Relaxed surfaces of TiSnF6 (P1)

Miller indices refer to the conventional cell with roughly a = 6.6 Å, b = 4.8 Å, c = 7.4 Å, alpha = 91.0°, beta = 88.8°, gamma = 103.8°. A slab's termination, or an adsorbate's site, needn't be the most stable one. Unless it was free, the lattice is the bulk crystal's, which may come from another functional.

A (001) slab (24 F, 4 Sn and 4 Ti atoms), relaxed in r2SCAN with the first 12 atoms held:
32
Lattice="4.87 0 0 -1.7169 6.444 0 0 0 28.5723" pbc="T T F"
Sn 1.858 0.534 12.189
F -0.009 1.545 12.152
Ti -0.858 3.33 12.459
F 3.339 5.019 12.471
F 0.605 3.786 13.396
F 3.153 2.627 13.867
F 0.954 0.895 14.705
F 1.857 5.892 14.823
F -0.725 4.927 15.75
Ti 4.79 0.135 15.983
Sn 1.023 3.804 16.264
F 3.974 1.672 16.418
F 1.171 0.814 7.417
F 2.099 5.654 7.417
F -0.529 4.801 8.43
Ti 0.093 0.016 8.561
F 4.043 1.509 8.96
Sn 1.203 3.7 8.973
F 2.134 5.39 9.891
F 1.243 0.345 10.11
F 0.041 3.786 10.801
F 2.576 2.551 11.386
F 2.03 5.532 17.267
F 1.201 0.485 17.419
F -0.05 3.924 18.159
F 2.562 2.617 18.69
Sn 1.884 0.712 19.449
F 0.021 1.7 19.58
F 3.188 5.105 19.841
Ti -0.896 3.484 19.864
F 0.512 4.008 20.787
F 3.057 2.665 21.168

A (001) slab (24 F, 4 Sn and 4 Ti atoms), relaxed in r2SCAN with the first 12 atoms held:
32
Lattice="4.87 0 0 -1.7169 6.444 0 0 0 28.7068" pbc="T T F"
F -0.638 4.787 12.321
Ti -1.709 6.44 12.555
Sn 1.11 3.664 12.836
F 4.062 1.533 12.99
F 2.108 5.375 13.826
F 1.254 0.321 14.001
F 0.009 3.788 14.705
F 2.567 2.539 15.319
Sn 1.858 0.534 16.116
F -0.009 1.545 16.079
Ti -0.858 3.33 16.386
F 3.339 5.019 16.398
F 0.368 3.842 7.52
F 3.07 2.154 7.759
F 0.482 1.455 8.721
Ti -0.578 3.18 8.849
Sn 2.337 0.509 9.06
F 3.242 4.604 9.071
F 3.214 2.079 10.191
F 0.535 3.567 10.238
F 1.085 0.731 11.295
F 1.934 5.776 11.39
F 0.608 3.776 17.372
F 3.121 2.683 17.804
F 0.985 0.764 18.551
F 2.048 5.62 18.768
Sn 1.369 3.89 19.778
F -0.509 4.869 19.793
Ti 0.129 0.142 20.061
F 3.954 1.568 20.225
F 2.231 5.436 21.181
F 1.309 0.603 21.28

A (101) slab (72 F, 12 Sn and 12 Ti atoms), relaxed in r2SCAN with the first 36 atoms held:
96
Lattice="9.7399 0 0 -1.6297 9.6876 0 0 0 29.3781" pbc="T T F"
Sn 1.945 3.117 12.243
Sn 6.815 3.117 12.243
Sn 1.197 7.645 12.484
Sn 6.067 7.645 12.484
F 0.078 3.803 12.986
F 4.948 3.803 12.986
F -0.551 8.766 13.002
F 4.319 8.766 13.002
F 3.661 0.411 13.132
F 8.531 0.411 13.132
F 2.654 5.027 13.246
F 7.524 5.027 13.246
F 0.097 6.305 13.795
F 4.967 6.305 13.795
F 1.042 1.441 14.154
F 5.912 1.441 14.154
F 2.196 8.006 14.428
F 7.066 8.006 14.428
Ti -1.622 9.664 14.409
Ti 3.248 9.664 14.409
Ti -0.771 4.732 14.541
Ti 4.099 4.732 14.541
F 3.241 3.206 14.924
F 8.111 3.206 14.924
F 0.693 4.317 15.497
F 5.562 4.317 15.497
F -0.375 8.777 15.597
F 4.495 8.777 15.597
F 3.426 5.822 15.831
F 8.296 5.822 15.831
F 4.062 0.647 15.859
F 8.931 0.647 15.859
Sn 0.228 7.31 17.135
Sn 5.098 7.31 17.135
Sn 1.11 2.151 17.377
Sn 5.98 2.151 17.377
Sn 3.297 3.269 7.467
Sn 8.002 3.124 7.684
Sn 7.158 8.24 7.679
F -0.365 9.221 7.821
F 5.085 1.9 7.851
F 4.32 6.133 7.916
F 5.409 9.575 7.86
F -0.073 1.655 8.048
F -0.624 6.245 7.964
F 1.412 4.362 8.057
F 6.269 4.501 8.167
F 2.459 1.819 8.766
F 2.845 9.23 8.783
Ti 5.762 0.638 9.236
F 1.753 6.756 9.159
F 6.445 6.915 9.246
Ti 1.039 0.655 9.313
F 7.226 2.035 9.274
F 3.937 4.024 9.333
F 8.868 4.075 9.311
Ti 0.46 5.583 9.298
Ti 5.159 5.526 9.384
F 7.624 9.194 9.535
F 5.011 9.288 10.404
F 0.473 9.421 10.392
F 5.002 1.63 10.539
F 0.455 1.779 10.625
F -0.463 6.418 10.615
F 1.369 4.574 10.68
F 6.201 4.641 10.724
F 4.257 6.366 10.674
F 9.034 3.056 17.829
F 4.169 3.186 17.845
F 3.265 8.054 17.805
F 1.849 4.177 17.95
F 8.154 8.005 17.998
F 0.914 9.229 17.978
F 6.727 4.328 18.05
F 5.866 9.141 18.212
F 4.774 0.777 18.718
F 4.016 5.697 18.847
F -0.794 5.435 18.962
F 0.127 0.724 19.149
F 7.033 2.266 19.286
Ti 3.217 4.164 19.33
Ti 8.001 3.965 19.384
F 1.429 7.309 19.444
Ti 2.33 8.887 19.378
F 2.107 2.313 19.485
Ti 7.153 8.659 19.598
F 6.324 7.111 19.765
F -0.4 3.065 20.415
F 4.383 3.395 20.403
F 3.66 8.445 20.43
F 2.919 0.089 20.607
F 2.115 4.721 20.585
F -1.125 8.381 20.615
F 8.049 0.015 20.83
F 7.158 4.552 20.789
Sn 0.947 1.379 21.044

A (10-1) slab (72 F, 12 Sn and 12 Ti atoms), relaxed in r2SCAN with the first 36 atoms held:
96
Lattice="9.7399 0 0 1.8042 9.8714 0 0 0 29.1048" pbc="T T F"
Sn 1.197 2.901 12.152
Sn 6.067 2.901 12.152
Sn 2.033 8.117 12.433
Sn 6.903 8.117 12.433
F 2.196 1.021 12.766
F 7.066 1.021 12.766
F 3.328 5.471 12.874
F 8.198 5.471 12.874
F 5.035 7.471 13.21
F 9.905 7.471 13.21
F 4.319 2.535 13.331
F 9.189 2.535 13.331
F 6.299 9.836 13.684
F 11.169 9.836 13.684
F 5.65 5.05 14.051
F 10.52 5.05 14.051
Ti 4.186 6.052 14.336
Ti 9.056 6.052 14.336
Ti 3.248 1.259 14.407
Ti 8.118 1.259 14.407
F 2.742 7.374 14.459
F 7.612 7.374 14.459
F 2.031 2.582 14.669
F 6.901 2.582 14.669
F 4.236 9.781 15.262
F 9.106 9.781 15.262
F 3.514 4.917 15.587
F 8.384 4.917 15.587
F 4.282 1.704 15.825
F 9.152 1.704 15.825
F 5.054 6.999 15.798
F 9.924 6.999 15.798
Sn 6.154 8.474 16.953
Sn 11.024 8.474 16.953
Sn 5.186 3.82 17.234
Sn 10.056 3.82 17.234
Sn 2.199 2.971 7.529
Sn 7.136 2.844 7.735
F 8.23 0.007 7.846
Sn 7.61 7.524 7.837
F 5.516 9.459 7.863
F 3.95 4.316 7.964
F 8.679 4.487 8.038
F 9.987 6.662 8.113
F 5.288 1.6 8.241
F 10.068 1.929 8.163
F 5.774 6.441 8.192
F 1.439 4.328 8.946
F 2.723 9.351 8.948
F 2.869 1.806 9.193
F 6.246 4.077 9.161
Ti 9.249 0.476 9.276
Ti 4.232 0.453 9.368
F 3.353 6.468 9.426
F 7.486 9.043 9.365
F 7.812 1.911 9.462
Ti 4.701 5.347 9.487
Ti 9.665 5.421 9.469
F 8.07 6.478 9.659
F 10.235 9.248 10.456
F 5.15 9.308 10.547
F 4.052 4.056 10.569
F 9.082 4.12 10.581
F 10.589 6.264 10.739
F 5.072 1.33 10.823
F 0.299 1.387 10.784
F 5.632 6.131 10.81
F 2.177 6.627 17.525
F 1.185 1.827 17.721
F 7.068 6.704 17.823
F 6.084 1.661 17.904
F 8.233 3.176 17.906
F 3.343 3.13 17.961
F 9.345 7.946 18.143
F 4.449 8.016 18.084
F 3.463 0.562 18.607
F 4.265 5.508 18.556
F 8.316 0.779 18.965
F 9.175 5.473 19.126
Ti 2.416 1.853 19.24
F 6.07 3.691 19.237
Ti 3.272 6.92 19.242
F 2.177 8.404 19.19
Ti 7.188 2.102 19.362
F 7.145 8.696 19.414
F 1.1 3.521 19.451
Ti 8.094 7.184 19.473
F 2.039 5.876 20.146
F 1.327 0.957 20.283
F 3.354 2.631 20.515
F 8.368 3.117 20.5
F 7.059 6.159 20.467
F 4.229 7.31 20.646
F 6.304 1.365 20.67
F 9.29 7.446 20.776
Sn 9.906 4.672 20.975

A (1-10) slab (36 F, 6 Sn and 6 Ti atoms), relaxed in r2SCAN with the first 18 atoms held:
48
Lattice="7.174 0 0 0.0869 7.3568 0 0 0 27.9675" pbc="T T F"
F 0.942 3.771 11.724
F 2.98 1.372 11.87
F 5.549 2.685 12.099
Sn 3.437 3.478 12.359
F 1.213 7.035 12.55
F 5.886 5.15 12.634
Ti 6.895 3.734 13.07
F 0.513 2.043 13.616
F 5.302 0.322 13.84
F 0.773 4.649 14.202
F 3.215 6.072 14.427
Sn 0.886 0.153 14.623
F 5.664 3.398 14.611
F 2.861 1.141 14.787
Ti 4.367 7.218 15.24
F 5.504 5.929 15.81
F 3.082 3.688 16.097
F 5.12 1.289 16.244
F 5.628 4.146 7.12
F 3.299 2.801 7.534
Sn 0.36 5.106 8.217
F 6.523 6.932 8.349
F 3.597 5.297 8.407
Ti 4.439 3.734 8.488
F 5.521 2.12 8.913
F 3.025 0.468 9.462
F 5.973 4.589 9.541
F 1.124 6.005 10.091
Sn 5.758 0.476 10.228
F 3.613 3.402 10.19
F 0.642 1.14 10.4
Ti 2.211 7.328 10.932
F 3.389 6.047 11.384
F 0.568 2.574 16.338
Sn 5.72 3.323 16.826
F 3.313 6.975 16.886
F 0.845 5.085 16.953
Ti 1.876 3.693 17.512
F 2.862 2.043 18.056
F 0.567 0.321 18.419
F 2.937 4.718 18.54
F 5.183 0.646 18.793
F 0.659 3.225 18.778
Sn 3.068 0.122 18.963
F 5.636 5.51 19.174
Ti 6.699 6.868 19.617
F 0.873 5.903 20.258
F 6.207 0.29 21.138
